Relaxed structures: Fm-3m TbAs(100) on I4mm BaSrTi2O6(110) [perovskite (100)]

2 cells of TbAs(100) on 1 of BaSrTi2O6(110), with [010] along [1-11]; the film is strained by −3.7% and −4.2% in the plane and +1.1% along its normal. The learned potential PET-MAD placed the film on the substrate, for up to three pairs of terminations. DFT then relaxed up to 6 Å on each side of the interface, with the rest of the substrate held and the rest of the film rigid, and the same atoms of each slab alone.

The interface (8 As, 5 Ba, 30 O, 5 Sr, 8 Tb and 10 Ti atoms), relaxed in r2SCAN+rVV10:
66
Lattice="5.5915 0 0 -0.0288 5.5914 0 0 0 43.2" pbc="T T F"
O 2.719 0.034 7.103
Ba 2.768 2.816 7.092
O 5.54 2.867 7.103
Sr 0 0.008 7.377
Ti 2.793 0.007 9
O 4.146 1.434 9.011
O 1.347 1.451 9.027
Ti -0.013 2.805 8.999
O 1.335 4.23 9.043
O 4.117 4.235 9.025
O 2.752 0.059 11.03
O 5.513 2.838 11.03
Ba 5.572 0.024 11.057
Sr 2.778 2.807 11.052
O 1.331 1.457 12.986
O 4.134 1.45 12.981
Ti -0.013 2.795 12.986
O 1.324 4.246 12.991
O 4.112 4.253 12.986
Ti 2.768 5.59 12.986
O 2.739 0.049 14.958
Sr 5.584 0.007 14.958
Ba 2.758 2.819 14.958
O 5.528 2.852 14.958
O 1.331 1.457 16.93
O 4.134 1.45 16.935
Ti -0.013 2.795 16.93
O 1.324 4.246 16.924
O 4.112 4.253 16.93
Ti 2.768 5.59 16.93
Ba 5.568 0.024 18.901
O 2.747 0.056 18.901
Sr 2.774 2.803 18.901
O 5.521 2.845 18.901
Ti 2.776 0.024 20.852
O 4.155 1.425 20.883
O 1.354 1.458 20.875
Ti 5.559 2.821 20.852
O 1.316 4.25 20.887
O 4.109 4.228 20.874
Sr 5.553 0.04 22.748
Ba 2.744 2.834 22.804
O 2.754 0.04 22.869
O 5.536 2.835 22.869
Ti 2.741 0.047 24.827
O 1.095 1.168 24.844
Ti 5.529 2.849 24.827
O 4.4 4.491 24.844
O 3.916 1.667 24.939
O 1.578 3.993 24.936
Tb 5.545 0.046 26.644
Tb 2.739 2.838 26.762
As 2.752 0.04 27.407
As 5.537 2.84 27.407
Tb 2.757 0.041 30.226
As 5.552 0.041 30.198
As 2.742 2.837 30.175
Tb 5.538 2.837 30.226
As 2.756 0.041 33.138
As 5.538 2.837 33.138
Tb 5.553 0.041 33.167
Tb 2.743 2.836 33.167
Tb 2.755 0.042 35.986
Tb 5.536 2.837 35.986
As 5.552 0.042 36.157
As 2.742 2.838 36.157

The slab of I4mm BaSrTi2O6(110) [perovskite (100)] alone (5 Ba, 30 O, 5 Sr and 10 Ti atoms), relaxed in r2SCAN+rVV10:
50
Lattice="5.5915 0 0 -0.0288 5.5914 0 0 0 32" pbc="T T F"
O 2.719 0.034 7.149
Ba 2.768 2.816 7.139
O 5.54 2.867 7.149
Sr 0 0.008 7.424
Ti 2.793 0.007 9.046
Ti -0.013 2.805 9.046
O 4.146 1.434 9.058
O 1.347 1.451 9.074
O 1.335 4.23 9.09
O 4.117 4.235 9.071
Ba 5.572 0.024 11.104
O 2.752 0.059 11.077
Sr 2.778 2.807 11.099
O 5.513 2.838 11.077
O 1.331 1.457 13.033
O 4.134 1.45 13.028
Ti -0.013 2.795 13.033
O 1.324 4.246 13.038
O 4.112 4.253 13.033
Ti 2.768 5.59 13.033
O 2.739 0.049 15.005
Sr 5.584 0.007 15.005
Ba 2.758 2.819 15.005
O 5.528 2.852 15.005
O 1.331 1.457 16.976
O 4.134 1.45 16.981
Ti -0.013 2.795 16.976
O 1.324 4.246 16.971
O 4.112 4.253 16.976
Ti 2.768 5.59 16.976
Ba 5.568 0.024 18.948
O 2.747 0.056 18.948
Sr 2.774 2.803 18.948
O 5.521 2.845 18.948
O 1.34 1.49 20.904
O 4.146 1.483 20.904
Ti 5.556 2.743 20.898
O 1.339 4.274 20.92
O 4.111 4.274 20.914
Ti 2.744 5.538 20.898
O 2.753 0.067 22.89
O 5.534 2.874 22.891
Ba 2.747 2.809 22.951
Sr 5.532 5.576 23.036
Ti 5.546 2.725 24.748
Ti 2.737 5.529 24.747
O 1.31 1.508 24.843
O 1.338 4.332 24.849
O 4.122 4.339 24.839
O 4.169 1.511 24.857

The strained slab of Fm-3m TbAs(100) alone (8 As and 8 Tb atoms), relaxed in r2SCAN+rVV10:
16
Lattice="5.5915 0 0 -0.0288 5.5914 0 0 0 22.4" pbc="T T F"
As 2.756 0.046 6.734
As 5.536 2.842 6.734
Tb 5.55 0.047 6.907
Tb 2.739 2.842 6.906
Tb 2.757 0.045 9.715
Tb 5.537 2.84 9.715
As 5.552 0.046 9.76
As 2.741 2.842 9.76
As 2.756 0.043 12.646
As 5.538 2.839 12.646
Tb 5.553 0.042 12.676
Tb 2.743 2.838 12.676
Tb 2.755 0.043 15.494
Tb 5.536 2.839 15.494
As 5.552 0.044 15.665
As 2.742 2.839 15.665

The interface (8 As, 5 Ba, 30 O, 5 Sr, 8 Tb and 10 Ti atoms), relaxed in r2SCAN+rVV10:
66
Lattice="5.5915 0 0 -0.0288 5.5914 0 0 0 43.2" pbc="T T F"
O 4.052 1.434 6.959
O 1.283 1.476 6.966
O 1.266 4.208 6.954
O 4.03 4.243 6.972
Ti 2.86 0.03 7.072
Ti 0.057 2.826 7.07
Sr 2.8 2.828 8.793
O 2.732 0.042 8.931
Ba 5.584 0.033 8.873
O 5.501 2.837 8.929
Ti 2.846 0.019 10.923
O 1.295 1.448 10.914
O 4.104 1.436 10.896
Ti 0.034 2.813 10.923
O 1.292 4.233 10.912
O 4.089 4.255 10.902
O 2.739 0.049 12.868
Sr 5.584 0.007 12.868
Ba 2.758 2.819 12.868
O 5.528 2.852 12.868
O 1.331 1.457 14.84
O 4.134 1.45 14.845
Ti -0.013 2.795 14.84
O 1.324 4.246 14.835
O 4.112 4.253 14.84
Ti 2.768 5.59 14.84
Ba 5.568 0.024 16.812
O 2.747 0.056 16.812
Sr 2.774 2.803 16.812
O 5.521 2.845 16.812
O 1.331 1.457 18.784
O 4.134 1.45 18.779
Ti -0.013 2.795 18.784
O 1.324 4.246 18.789
O 4.112 4.253 18.784
Ti 2.768 5.59 18.784
Sr 5.572 0.02 20.717
Ba 2.752 2.825 20.724
O 2.747 0.044 20.757
O 5.533 2.843 20.757
Ti 2.764 0.033 22.745
O 1.353 1.442 22.714
O 4.143 1.44 22.717
Ti 5.544 2.828 22.745
O 1.342 4.226 22.717
O 4.127 4.231 22.714
Sr 2.745 2.832 24.412
Ba 5.555 0.036 24.513
O 2.756 0.04 24.762
O 5.535 2.834 24.762
Tb 2.756 0.038 27.199
Tb 5.537 2.833 27.198
As 2.741 2.833 27.394
As 5.552 0.037 27.538
As 2.756 0.036 30.31
Tb 2.741 2.832 30.307
As 5.537 2.832 30.31
Tb 5.551 0.036 30.355
As 5.551 0.036 33.244
As 2.74 2.832 33.244
Tb 2.756 0.036 33.274
Tb 5.537 2.831 33.274
Tb 5.549 0.037 36.092
Tb 2.739 2.832 36.092
As 2.755 0.037 36.264
As 5.536 2.833 36.264

The slab of I4mm BaSrTi2O6(110) [perovskite (100)] alone (5 Ba, 30 O, 5 Sr and 10 Ti atoms), relaxed in r2SCAN+rVV10:
50
Lattice="5.5915 0 0 -0.0288 5.5914 0 0 0 32" pbc="T T F"
O 4.052 1.434 7.146
O 1.266 4.208 7.14
O 1.283 1.476 7.152
O 4.03 4.243 7.158
Ti 2.86 0.03 7.258
Ti 0.057 2.826 7.256
Sr 2.8 2.828 8.98
O 2.732 0.042 9.117
Ba 5.584 0.033 9.059
O 5.501 2.837 9.115
Ti 2.846 0.019 11.109
O 1.295 1.448 11.1
O 4.104 1.436 11.082
Ti 0.034 2.813 11.109
O 1.292 4.233 11.098
O 4.089 4.255 11.088
O 2.739 0.049 13.054
Sr 5.584 0.007 13.054
Ba 2.758 2.819 13.054
O 5.528 2.852 13.054
O 1.331 1.457 15.026
O 4.134 1.45 15.031
Ti -0.013 2.795 15.026
O 1.324 4.246 15.021
O 4.112 4.253 15.026
Ti 2.768 5.59 15.026
Ba 5.568 0.024 16.998
O 2.747 0.056 16.998
Sr 2.774 2.803 16.998
O 5.521 2.845 16.998
O 1.331 1.457 18.97
O 4.134 1.45 18.965
Ti -0.013 2.795 18.97
O 1.324 4.246 18.975
O 4.112 4.253 18.97
Ti 2.768 5.59 18.97
O 2.739 0.046 20.932
Sr 5.577 0.014 20.906
Ba 2.755 2.822 20.899
O 5.532 2.852 20.932
O 1.338 1.44 22.93
O 4.146 1.439 22.919
O 1.335 4.236 22.935
O 4.131 4.247 22.926
Ti 2.779 0.019 22.957
Ti 5.559 2.814 22.957
Sr 2.764 2.818 24.584
Ba 5.563 0.029 24.865
O 2.757 0.059 24.858
O 5.513 2.837 24.858
